Relaxed structures: Fm-3m NaI(100) on P21/c Ba3P14(010)

6 cells of NaI(100) on 2 of Ba3P14(010), with [001] along [100]; the film is strained by +4.4% and +2.4% in the plane and −1.2% along its normal. The learned potential PET-MAD placed the film on the substrate, for up to three pairs of terminations. DFT then relaxed up to 6 Å on each side of the interface, with the rest of the substrate held and the rest of the film rigid, and the same atoms of each slab alone.

The interface (18 Ba, 36 I, 36 Na and 84 P atoms), relaxed in r2SCAN+rVV10:
174
Lattice="6.5364 0 0 -0.1574 19.9707 0 0 0 51.2" pbc="T T F"
P 4.263 3.497 6.522
P 4.184 13.482 6.522
P 5.754 2.147 7.407
P 5.675 12.132 7.407
P 4.533 0.358 7.754
P 4.455 10.344 7.754
P 2.745 3.337 8.013
P 2.666 13.323 8.013
Ba 4.973 5.82 8.534
Ba 4.895 15.806 8.534
P 2.938 1.266 8.849
P 2.86 11.251 8.849
P 5.939 3.013 9.447
P 5.86 12.998 9.447
P 3.857 2.959 10.022
P 3.779 12.944 10.022
Ba 6.534 0.029 10.259
P 2.52 6.875 10.305
Ba 6.456 10.014 10.259
P 2.441 16.861 10.305
P 0.498 6.824 11.011
P 0.42 16.809 11.011
P 3.567 8.584 11.301
P 3.488 18.57 11.301
P 3.822 6.453 12.103
P 3.743 16.438 12.103
Ba 1.342 3.729 12.18
Ba 1.263 13.714 12.18
P 2.104 9.506 12.583
P 2.025 19.491 12.583
P 0.879 7.731 12.987
P 0.8 17.717 12.987
P 5.725 1.393 13.122
P 5.646 11.378 13.122
P 2.417 6.385 13.755
P 2.339 16.37 13.755
P 4.187 2.739 13.891
P 4.108 12.724 13.891
P 5.412 4.513 14.295
P 5.333 14.499 14.295
Ba 4.557 8.749 14.727
Ba 4.478 18.734 14.727
P 0.589 1.471 14.764
P 0.51 11.456 14.764
P 0.321 3.589 15.584
P 0.243 13.575 15.584
P 3.825 1.83 15.86
P 3.746 11.816 15.86
P 5.85 1.869 16.579
P 5.771 11.854 16.579
Ba 3.229 4.993 16.687
Ba 3.15 14.978 16.687
P 0.608 8.117 16.795
P 0.529 18.102 16.795
P 2.633 8.155 17.515
P 2.554 18.14 17.515
P 6.137 6.396 17.79
P 6.058 16.381 17.79
Ba 1.901 1.236 18.647
P 5.869 8.515 18.611
Ba 1.822 11.222 18.647
P 5.79 18.5 18.611
P 1.046 5.472 19.08
P 0.967 15.457 19.08
P 2.271 7.247 19.484
P 2.192 17.232 19.484
P 4.04 3.6 19.619
P 3.962 13.585 19.619
P 0.733 8.593 20.252
P 0.654 18.578 20.252
P 5.579 2.254 20.387
P 5.5 12.239 20.387
P 4.322 0.464 20.715
P 4.293 10.46 20.793
P 2.597 3.496 21.233
Ba 5.188 6.211 21.239
Ba 5.029 16.215 21.2
P 2.551 13.503 21.26
P 2.853 1.344 22.017
P 2.828 11.377 22.07
P 5.878 3.133 22.413
P 5.865 13.121 22.391
P 3.822 3.051 23.075
P 2.63 6.849 23.079
P 3.833 13.086 23.087
Ba 6.285 19.934 23.051
Ba 0.031 9.883 23.156
P 2.564 16.965 23.406
P 0.442 16.921 23.81
P 0.664 6.774 23.926
P 3.69 8.56 24.1
P 3.389 18.713 24.541
P 4.034 6.469 24.837
Ba 1.349 14.072 25.043
Ba 1.304 3.841 25.278
P 2.297 9.477 25.433
P 3.505 16.694 25.512
P 1.748 19.714 25.52
P 0.422 17.975 25.745
P 1.147 7.679 25.906
P 2.724 6.289 26.497
P 1.79 16.702 26.837
I 0.363 12.114 27.844
I 3.104 2.269 28.515
Na 2.825 18.961 28.497
I 6.489 5.071 28.675
Na 0.259 8.572 28.669
Na 3.521 11.812 28.879
I 3.788 14.827 28.986
Na 0.317 15.481 29.03
Na 6.359 1.959 29.137
Na 3.399 5.504 29.087
I 6.07 18.875 29.115
I 3.611 8.794 29.161
Na 3.294 1.998 32.015
Na 0.094 5.382 32.024
I 0.205 8.693 32.008
Na 3.427 15.355 32.048
I 3.107 18.705 32.029
I 3.357 5.318 32.121
Na 0.136 12 32.119
I 3.394 11.997 32.11
I 0.17 15.28 32.113
Na -0.124 18.691 32.138
I 0.048 2.113 32.154
Na 3.455 8.72 32.171
Na 0.143 2.03 35.255
I 3.412 2.03 35.255
I 0.117 5.358 35.255
Na 3.385 5.358 35.255
Na 0.091 8.687 35.255
I 3.359 8.687 35.255
I 0.065 12.015 35.255
Na 3.333 12.015 35.255
Na 0.038 15.343 35.255
I 3.307 15.343 35.255
I 0.012 18.672 35.255
Na 3.28 18.672 35.255
I 0.143 2.03 38.406
Na 3.412 2.03 38.406
Na 0.117 5.358 38.406
I 3.385 5.358 38.406
I 0.091 8.687 38.406
Na 3.359 8.687 38.406
Na 0.065 12.015 38.406
I 3.333 12.015 38.406
I 0.038 15.343 38.406
Na 3.307 15.343 38.406
Na 0.012 18.672 38.406
I 3.28 18.672 38.406
I 3.415 2.031 41.527
I 0.12 5.36 41.527
I 3.362 8.688 41.527
I 0.068 12.017 41.527
I 3.31 15.345 41.527
I 0.015 18.674 41.527
Na 0.159 2.039 41.586
Na 3.401 5.368 41.586
Na 0.107 8.696 41.586
Na 3.349 12.025 41.586
Na 0.054 15.353 41.586
Na 3.296 18.682 41.586
Na 3.421 2.034 44.598
Na 0.126 5.362 44.598
Na 3.368 8.691 44.598
Na 0.074 12.019 44.598
Na 3.316 15.348 44.598
Na 0.021 18.676 44.598
I 0.151 2.031 44.753
I 3.393 5.359 44.753
I 0.099 8.688 44.753
I 3.341 12.016 44.753
I 0.046 15.344 44.753
I 3.288 18.673 44.753

The strained slab of Fm-3m NaI(100) alone (36 I and 36 Na atoms), relaxed in r2SCAN+rVV10:
72
Lattice="6.5364 0 0 -0.1574 19.9707 0 0 0 30.24" pbc="T T F"
I 3.432 2.049 7.197
I 0.138 5.377 7.197
I 3.38 8.706 7.197
I 0.085 12.034 7.197
I 3.327 15.363 7.197
I 0.033 18.691 7.197
Na 0.164 2.049 7.353
Na 3.406 5.377 7.353
Na 0.112 8.706 7.353
Na 3.354 12.034 7.353
Na 0.059 15.363 7.353
Na 3.301 18.691 7.353
Na 3.429 2.049 10.367
I 0.16 2.05 10.424
Na 0.134 5.377 10.367
I 3.402 5.379 10.424
I 0.108 8.707 10.424
Na 3.376 8.706 10.367
Na 0.082 12.034 10.367
I 3.35 12.036 10.424
I 0.055 15.364 10.424
Na 3.324 15.363 10.367
Na 0.029 18.691 10.367
I 3.297 18.693 10.424
Na 0.157 2.048 13.545
I 3.425 2.048 13.545
I 0.13 5.376 13.545
Na 3.399 5.376 13.545
Na 0.104 8.705 13.545
I 3.372 8.705 13.545
I 0.078 12.033 13.545
Na 3.346 12.033 13.545
Na 0.052 15.362 13.545
I 3.32 15.362 13.545
I 0.025 18.69 13.545
Na 3.294 18.69 13.545
I 0.157 2.048 16.696
Na 3.425 2.048 16.696
Na 0.13 5.376 16.696
I 3.399 5.376 16.696
I 0.104 8.705 16.696
Na 3.372 8.705 16.696
Na 0.078 12.033 16.696
I 3.346 12.033 16.696
I 0.052 15.362 16.696
Na 3.32 15.362 16.696
Na 0.025 18.69 16.696
I 3.294 18.69 16.696
I 3.428 2.05 19.817
I 0.134 5.378 19.817
I 3.376 8.707 19.817
I 0.081 12.035 19.817
I 3.323 15.363 19.817
I 0.029 18.692 19.817
Na 0.173 2.058 19.875
Na 3.415 5.386 19.875
Na 0.12 8.714 19.875
Na 3.362 12.043 19.875
Na 0.068 15.371 19.875
Na 3.31 18.7 19.875
Na 3.434 2.052 22.887
Na 0.14 5.38 22.887
Na 3.382 8.709 22.887
Na 0.087 12.037 22.887
Na 3.329 15.366 22.887
Na 0.035 18.694 22.887
I 0.165 2.049 23.043
I 3.406 5.377 23.043
I 0.112 8.706 23.043
I 3.354 12.034 23.043
I 0.06 15.363 23.043
I 3.302 18.691 23.043
